Relaxed surfaces of W2Hf3Si3B (P63/mcm)

Miller indices refer to the conventional cell with roughly a = 7.7 Å, c = 5.3 Å. A slab's termination, or an adsorbate's site, needn't be the most stable one. Unless it was free, the lattice is the bulk crystal's, which may come from another functional.

A (10-10) slab (4 B, 12 Hf, 12 Si and 8 W atoms), relaxed in r2SCAN:
36
Lattice="5.2443 0 0 0 7.7242 0 0 0 27.0887" pbc="T T F"
Si 3.933 1.767 7.467
Si 1.311 5.957 7.467
W 0 3.862 8.173
W 2.622 3.862 8.173
Hf 1.311 1.039 8.373
Hf 3.933 6.685 8.373
B 0 0 10.071
B 2.622 0 10.071
Hf 3.933 1.938 10.239
Hf 1.311 5.786 10.239
Si 1.311 3.085 10.252
Si 3.933 4.64 10.252
Hf 1.311 0.925 11.833
Hf 3.933 6.799 11.833
W 0 3.862 12.448
W 2.622 3.862 12.448
Si 3.933 1.569 12.916
Si 1.311 6.155 12.916
Si 1.311 2.293 14.173
Si 3.933 5.432 14.173
W 0 0 14.641
W 2.622 0 14.641
Hf 3.933 2.937 15.255
Hf 1.311 4.787 15.255
Si 3.933 0.777 16.837
Hf 1.311 1.924 16.85
Hf 3.933 5.8 16.85
Si 1.311 6.947 16.837
B 0 3.862 17.017
B 2.622 3.862 17.017
Hf 3.933 2.823 18.716
Hf 1.311 4.901 18.716
W 0 0 18.916
W 2.622 0 18.916
Si 1.311 2.095 19.622
Si 3.933 5.63 19.622

A (11-20) slab (6 B, 18 Hf, 18 Si and 12 W atoms), relaxed in r2SCAN:
54
Lattice="5.2443 0 0 0 13.3787 0 0 0 26.5758" pbc="T T F"
Hf 3.933 0 7.645
Si 3.933 2.809 7.899
Si 3.933 10.569 7.899
Hf 1.311 2.007 8.434
Hf 1.311 11.372 8.434
Si 3.933 6.689 8.701
B 0.328 0 9.245
B 2.294 0 9.245
W 0.009 4.458 9.526
W 2.614 4.458 9.526
W 0.009 8.921 9.526
W 2.614 8.921 9.526
Si 1.311 6.689 9.799
Hf 3.933 1.587 10.373
Hf 3.933 11.791 10.373
Si 1.311 2.686 10.994
Si 1.311 10.693 10.994
Hf 1.311 0 11.362
Hf 3.933 6.689 11.371
Si 3.933 3.978 11.731
Si 3.933 9.401 11.731
Hf 1.311 5.026 12.296
Hf 1.311 8.353 12.296
Si 3.933 0 12.525
W 0 2.223 13.288
W 2.622 2.223 13.288
B 0 6.689 13.288
B 2.622 6.689 13.288
W 0 11.155 13.288
W 2.622 11.155 13.288
Si 1.311 0 14.051
Hf 3.933 5.026 14.28
Hf 3.933 8.353 14.28
Si 1.311 3.978 14.844
Si 1.311 9.401 14.844
Hf 3.933 0 15.213
Hf 1.311 6.689 15.204
Si 3.933 2.686 15.582
Si 3.933 10.693 15.582
Hf 1.311 1.587 16.202
Hf 1.311 11.791 16.202
Si 3.933 6.689 16.776
W 2.631 4.458 17.05
W 5.236 4.458 17.05
W 2.631 8.921 17.05
W 5.236 8.921 17.05
B 2.951 0 17.331
B 4.916 0 17.331
Si 1.311 6.689 17.875
Hf 3.933 2.007 18.141
Hf 3.933 11.372 18.141
Si 1.311 2.809 18.677
Si 1.311 10.569 18.677
Hf 1.311 0 18.931

A (21-30) slab (10 B, 30 Hf, 30 Si and 20 W atoms), relaxed in r2SCAN:
90
Lattice="5.2443 0 0 0 20.4363 0 0 0 29.1948" pbc="T T F"
Si 3.933 2.487 7.547
Hf 3.933 20.078 7.838
Hf 1.311 1.751 8.224
Si 3.933 17.396 8.602
W 0.005 4.301 8.91
W 2.617 4.301 8.91
Si 1.311 6.517 8.914
Hf 1.311 18.284 8.975
B 0.317 20.395 9.419
B 2.305 20.395 9.419
Hf 3.933 6.885 9.978
Si 3.933 9.823 10.03
Si 3.933 13.748 10.091
Hf 3.933 1.715 10.222
W 0.011 16.084 10.495
W 2.611 16.084 10.495
Si 1.311 2.893 10.656
Hf 1.311 8.873 10.655
Hf 3.933 19.048 10.816
Si 3.933 4.307 11.114
Si 1.311 13.935 11.164
W 0.006 11.682 11.284
W 2.616 11.682 11.284
Hf 1.311 0.345 11.496
Hf 1.311 5.447 11.468
Si 1.311 18.09 11.621
B 2.638 7.331 11.922
B 5.229 7.331 11.922
Si 3.933 16.966 12.583
Si 3.933 0.571 12.658
Hf 3.933 9.127 12.683
Hf 3.933 14.248 12.714
W 2.625 2.895 12.965
W 5.242 2.895 12.965
Si 1.311 10.226 13.034
Hf 3.933 5.88 13.288
Hf 1.311 16.041 13.322
Si 3.933 11.68 13.557
W 2.624 18.966 13.801
W 5.242 18.966 13.801
Hf 1.311 7.653 13.867
Hf 1.311 12.776 13.912
Si 1.311 0.853 14.117
Si 1.311 4.929 14.114
B 0 14.597 14.597
B 2.622 14.597 14.597
Si 3.933 3.829 15.081
Si 3.933 7.906 15.078
Hf 3.933 1.105 15.328
Hf 3.933 16.418 15.283
W 0.002 10.229 15.393
W 2.62 10.229 15.393
Si 1.311 17.515 15.638
Hf 1.311 2.879 15.907
Hf 3.933 13.154 15.873
W 0.003 5.863 16.23
W 2.62 5.863 16.23
Si 3.933 18.969 16.16
Si 1.311 8.187 16.537
Hf 1.311 14.946 16.481
Hf 1.311 20.068 16.512
Si 1.311 12.229 16.612
B 0.016 1.428 17.273
B 2.607 1.428 17.273
Si 3.933 11.104 17.574
Hf 3.933 3.311 17.726
Hf 3.933 8.414 17.699
W 2.628 17.513 17.911
W 5.238 17.513 17.911
Si 3.933 15.26 18.031
Si 1.311 4.452 18.081
Hf 1.311 10.146 18.379
Si 3.933 5.865 18.538
Hf 3.933 20.322 18.54
W 2.633 13.111 18.7
W 5.234 13.111 18.7
Hf 1.311 7.043 18.973
Si 1.311 15.447 19.104
Hf 1.311 1.873 19.217
Si 1.311 19.372 19.165
B 2.939 8.799 19.776
B 4.927 8.799 19.776
Hf 3.933 10.911 20.22
Si 3.933 2.242 20.281
W 2.627 4.458 20.285
W 5.239 4.458 20.285
Si 1.311 11.799 20.593
Hf 3.933 7.008 20.971
Hf 1.311 9.117 21.357
Si 1.311 6.272 21.647
